Relaxed surfaces of HfTaNb14 (Cmmm)

Miller indices refer to the conventional cell with roughly a = 6.6 Å, b = 9.5 Å, c = 9.3 Å. A slab's termination, or an adsorbate's site, needn't be the most stable one. Unless it was free, the lattice is the bulk crystal's, which may come from another functional.

A (001) slab (2 Hf, 28 Nb and 2 Ta atoms), relaxed in r2SCAN with the first 16 atoms held:
32
Lattice="5.7801 0 0 -1.968 5.4348 0 0 0 31.2892" pbc="T T F"
Nb 0 0 12.146
Nb 2.89 0 12.146
Nb -0.984 2.717 12.146
Nb 1.906 2.717 12.146
Nb 0.967 1.378 14.39
Nb 2.845 4.057 14.39
Nb 3.851 1.353 14.498
Nb -0.039 4.082 14.498
Hf 0 0 16.791
Nb 2.89 0 16.791
Nb -0.984 2.717 16.791
Ta 1.906 2.717 16.791
Nb 3.851 1.353 19.085
Nb -0.039 4.082 19.085
Nb 0.967 1.378 19.193
Nb 2.845 4.057 19.193
Hf 0 0 7.477
Nb 2.89 0 7.632
Nb -0.984 2.717 7.632
Ta 1.906 2.717 7.679
Nb 3.855 1.35 9.803
Nb -0.043 4.085 9.803
Nb 0.965 1.376 9.863
Nb 2.847 4.059 9.863
Nb 2.89 0 21.448
Nb -0.984 2.717 21.448
Nb 0 0 21.468
Nb 1.906 2.717 21.477
Nb 0.952 1.358 23.652
Nb 3.847 1.356 23.655
Nb -0.035 4.079 23.655
Nb 2.86 4.077 23.652

A (010) slab (3 Hf, 42 Nb and 3 Ta atoms), relaxed in r2SCAN with the first 16 atoms held:
48
Lattice="6.6384 0 0 0 9.2914 0 0 0 26.8402" pbc="T T F"
Nb 1.66 0 12.242
Nb 4.979 0 12.242
Nb 3.319 2.294 12.232
Nb 1.66 4.646 12.242
Nb 4.979 4.646 12.242
Nb 3.319 6.998 12.232
Nb 0 2.294 12.252
Nb 0 6.998 12.252
Hf 0 0 14.608
Ta 3.319 0 14.608
Nb 1.683 2.401 14.608
Nb 4.955 2.401 14.608
Nb 0 4.646 14.608
Nb 3.319 4.646 14.608
Nb 1.683 6.89 14.608
Nb 4.955 6.89 14.608
Nb 1.585 0 7.566
Nb 5.053 0 7.566
Nb 0 2.294 7.626
Nb 0 6.997 7.626
Nb 3.319 2.29 7.665
Nb 1.672 4.646 7.65
Nb 4.966 4.646 7.65
Nb 3.319 7.002 7.665
Hf 3.319 0 9.832
Ta 0 0 9.884
Nb 1.64 2.368 9.886
Nb 4.999 2.368 9.886
Nb 0 4.646 9.884
Nb 3.319 4.646 9.875
Nb 1.64 6.923 9.886
Nb 4.999 6.923 9.886
Nb 0 2.303 16.948
Nb 0 6.988 16.948
Nb 1.665 0 17.004
Nb 4.973 0 17.004
Nb 3.319 2.293 16.99
Nb 1.668 4.646 16.951
Nb 4.971 4.646 16.951
Nb 3.319 6.998 16.99
Ta 0 0 19.172
Nb 1.627 2.414 19.207
Nb 5.012 2.414 19.207
Nb 0 4.646 19.209
Nb 3.319 4.646 19.223
Nb 1.627 6.878 19.207
Nb 5.012 6.878 19.207
Hf 3.319 0 19.385

A (111) slab (3 Hf, 42 Nb and 3 Ta atoms), relaxed in r2SCAN with the first 16 atoms held:
48
Lattice="5.7801 0 0 1.968 10.7641 0 0 0 26.8072" pbc="T T F"
Hf 0 0 12.214
Nb 2.89 0 12.214
Nb 1.929 2.663 12.204
Nb 4.813 2.769 12.237
Nb 0.984 5.382 12.214
Nb 3.874 5.382 12.214
Nb 2.935 7.995 12.191
Nb 5.819 8.101 12.224
Nb 3.851 1.297 14.54
Nb 4.813 6.643 14.503
Nb 0.967 1.377 14.616
Nb 2.89 4.01 14.56
Nb 5.78 4.01 14.56
Nb 1.929 6.723 14.579
Ta 3.874 9.392 14.56
Nb 6.764 9.392 14.56
Hf 2.001 2.706 7.499
Nb 3.865 5.393 7.642
Nb 2.933 8.092 7.649
Nb 5.807 8.109 7.63
Nb 4.896 10.656 7.63
Nb 0.022 0.033 7.66
Nb 4.869 2.732 7.663
Nb 6.758 5.516 7.681
Nb 0.983 1.358 9.829
Nb 5.82 4.037 9.846
Nb 6.784 9.406 9.835
Ta 3.866 1.362 9.853
Nb 2.928 4.091 9.881
Nb 4.843 6.739 9.874
Nb 1.956 6.753 9.882
Nb 3.897 9.441 9.895
Nb 2.857 0.009 16.925
Nb 4.808 2.644 16.904
Nb 1.922 2.655 16.914
Nb 0.967 5.283 16.896
Nb 3.851 5.356 16.914
Nb 2.898 8.044 16.918
Hf 5.781 8.021 16.94
Nb 7.721 10.71 16.902
Nb 0.937 1.309 19.128
Nb 2.9 3.969 19.118
Ta 1.879 6.697 19.075
Nb 3.881 9.344 19.12
Nb 3.853 1.287 19.166
Nb 5.77 4.017 19.167
Nb 4.759 6.571 19.203
Nb 6.788 9.495 19.2

A (110) slab (2 Hf, 28 Nb and 2 Ta atoms), relaxed in r2SCAN with the first 16 atoms held:
32
Lattice="5.7801 0 0 0 9.2914 0 0 0 24.5165" pbc="T T F"
Nb 1.929 2.294 10.229
Nb 4.813 2.401 10.204
Nb 4.813 6.89 10.204
Nb 1.929 6.998 10.229
Hf 0 0 11.582
Nb 2.89 0 11.582
Nb 0 4.646 11.582
Nb 2.89 4.646 11.582
Nb 3.851 2.294 12.935
Nb 3.851 6.998 12.935
Nb 0.967 2.401 12.96
Nb 0.967 6.89 12.96
Ta 1.906 0 14.299
Nb 4.796 0 14.299
Nb 1.906 4.646 14.299
Nb 4.796 4.646 14.299
Nb 5.643 2.235 7.718
Nb 2.76 2.368 7.718
Nb 2.76 6.924 7.718
Nb 5.643 7.057 7.718
Nb 1.062 0 8.828
Nb 1.01 4.646 8.837
Ta 3.944 0 8.872
Nb 3.867 4.646 8.866
Nb 2.799 2.348 15.665
Nb 5.695 2.298 15.651
Nb 2.799 6.943 15.665
Nb 5.695 6.993 15.651
Nb 1.064 0 16.796
Nb 1.027 4.646 16.782
Nb 3.929 4.646 16.807
Hf 3.958 0 17

A (112) slab (3 Hf, 42 Nb and 3 Ta atoms), relaxed in r2SCAN with the first 16 atoms held:
48
Lattice="5.7801 0 0 -1.8441 14.2995 0 0 0 24.7581" pbc="T T F"
Nb 0.984 2.066 11.031
Ta 3.874 2.066 11.031
Nb 0.062 9.215 11.031
Nb 2.952 9.215 11.031
Nb 0.039 4.593 11.888
Nb -0.877 11.692 11.867
Nb 2.007 11.781 11.933
Nb 2.935 4.644 11.987
Hf 0 0 12.797
Nb 2.89 0 12.797
Nb -0.922 7.15 12.797
Nb 1.968 7.15 12.797
Nb 1.001 9.656 13.608
Nb 1.929 2.519 13.661
Nb 4.813 2.608 13.727
Nb 3.897 9.707 13.706
Nb 2.989 6.506 7.667
Nb 1.989 13.374 7.742
Ta 0.102 6.286 7.827
Nb -0.854 13.385 7.794
Nb 2.949 1.412 8.404
Nb -0.872 8.695 8.439
Nb 2.027 8.694 8.377
Nb 0.032 1.505 8.5
Hf 1.984 4.12 9.143
Nb 1.049 11.216 9.241
Nb 3.948 11.227 9.239
Nb 4.887 4.083 9.298
Nb 3.891 6.66 10.192
Nb 0.076 13.789 10.234
Nb 2.946 13.761 10.157
Nb 1.013 6.702 10.251
Nb 0.997 5.096 14.489
Nb 3.892 5.1 14.516
Ta 0.062 12.265 14.513
Nb 2.944 12.252 14.555
Nb 2.955 7.58 15.413
Nb 0.064 7.661 15.428
Nb 3.816 0.56 15.454
Nb 0.969 0.548 15.551
Nb -0.962 10.266 16.2
Nb -0.035 3.119 16.34
Nb 2.845 3.115 16.308
Hf 1.92 10.262 16.371
Nb 4.832 5.477 16.933
Nb 3.909 12.648 16.947
Nb 1.929 5.478 16.965
Nb 0.921 12.977 16.997
